Relaxed structures: Fm-3m Cu(111) on P6/mmm ThIr5(0001)

4 cells of Cu(111) on 1 of ThIr5(0001), with [1-10] along [11-20]; the film is strained by +4.6% and +4.6% in the plane and −3.0% along its normal. The learned potential PET-MAD placed the film on the substrate, for up to three pairs of terminations. DFT then relaxed up to 6 Å on each side of the interface, with the rest of the substrate held and the rest of the film rigid, and the same atoms of each slab alone.

The interface (Cu24Ir15Th3), relaxed in r2SCAN+rVV10:
42
Lattice="5.281 0 0 -2.6405 4.5735 0 0 0 35.84" pbc="T T F"
Ir 2.704 1.905 6.564
Ir 0.062 2.666 6.564
Th -2.633 4.569 6.939
Ir -0.162 4.572 8.675
Ir -1.182 2.098 8.829
Ir 1.458 2.472 8.829
Ir 2.655 1.447 10.898
Ir 0.015 3.121 10.898
Th -2.618 4.563 11.181
Ir -1.266 2.235 13.063
Ir 1.367 2.325 13.09
Ir 2.608 0.002 13.164
Ir 2.695 1.562 15.273
Ir -0.007 3.007 15.262
Th -2.622 4.566 15.387
Ir 2.633 0.003 17.359
Ir -1.27 2.26 17.407
Ir 1.346 2.302 17.376
Cu -1.332 3.825 19.44
Cu 1.373 3.848 19.43
Cu 0.044 1.486 19.458
Cu 2.665 1.514 19.493
Cu 1.34 0.75 21.444
Cu 4.005 0.758 21.439
Cu 0.029 3.055 21.421
Cu 2.661 3.061 21.431
Cu 0.022 0.002 23.436
Cu 2.665 0.003 23.421
Cu -1.3 2.294 23.417
Cu 1.338 2.292 23.419
Cu 0.017 1.532 25.412
Cu 2.658 1.532 25.412
Cu -1.303 3.819 25.412
Cu 1.337 3.819 25.412
Cu 1.335 0.766 27.389
Cu 3.975 0.766 27.389
Cu 0.015 3.052 27.389
Cu 2.655 3.052 27.389
Cu 0.015 0.004 29.347
Cu 2.656 0.004 29.347
Cu -1.305 2.291 29.347
Cu 1.335 2.291 29.347

The strained slab of Fm-3m Cu(111) alone (Cu24), relaxed in r2SCAN+rVV10:
24
Lattice="5.281 0 0 -2.6405 4.5735 0 0 0 23.04" pbc="T T F"
Cu 0.026 1.53 6.599
Cu 2.667 1.53 6.599
Cu -1.294 3.817 6.599
Cu 1.346 3.817 6.599
Cu 1.346 0.767 8.556
Cu 3.986 0.767 8.556
Cu 0.025 3.053 8.556
Cu 2.666 3.053 8.556
Cu 0.025 0.003 10.53
Cu 2.666 0.003 10.53
Cu -1.295 2.29 10.53
Cu 1.346 2.29 10.53
Cu 0.027 1.528 12.506
Cu 2.667 1.528 12.506
Cu -1.294 3.815 12.506
Cu 1.347 3.815 12.506
Cu 1.345 0.762 14.483
Cu 3.985 0.762 14.483
Cu 0.024 3.049 14.483
Cu 2.665 3.049 14.483
Cu 0.025 0 16.441
Cu 2.665 0 16.441
Cu -1.295 2.287 16.441
Cu 1.345 2.287 16.441

The interface (Cu24Ir15Th3), relaxed in r2SCAN+rVV10:
42
Lattice="5.281 0 0 -2.6405 4.5735 0 0 0 35.84" pbc="T T F"
Ir 2.689 0.002 6.539
Ir 1.291 2.237 6.539
Ir -1.341 2.328 6.54
Ir 2.642 1.521 8.63
Ir -0.001 3.05 8.63
Th -2.635 4.567 8.65
Ir 2.875 0.003 10.789
Ir 1.202 2.084 10.784
Ir -1.438 2.495 10.788
Th 0.015 0.025 12.829
Ir 2.529 1.6 12.977
Ir 0.118 2.992 12.975
Ir 2.716 0.028 15.067
Ir -1.331 2.357 15.066
Ir 1.317 2.284 15.262
Th 0.017 0.028 16.781
Ir 2.993 1.381 17.376
Ir -0.321 3.292 17.378
Cu 1.956 0.361 19.467
Cu 4.489 0.524 19.533
Cu 0.828 2.633 19.481
Cu 3.355 2.785 19.47
Cu 2.059 1.919 21.466
Cu -0.606 1.988 21.488
Cu 0.672 4.198 21.486
Cu -1.999 4.263 21.459
Cu 0.684 1.202 23.467
Cu 3.334 1.187 23.464
Cu -0.661 3.494 23.469
Cu 1.996 3.473 23.467
Cu 1.995 0.434 25.455
Cu 4.636 0.434 25.455
Cu 0.675 2.721 25.455
Cu 3.316 2.721 25.455
Cu -0.648 1.955 27.433
Cu 1.993 1.955 27.433
Cu -1.968 4.241 27.433
Cu 0.673 4.241 27.433
Cu 0.673 1.193 29.39
Cu 3.314 1.193 29.39
Cu -0.647 3.48 29.39
Cu 1.993 3.48 29.39
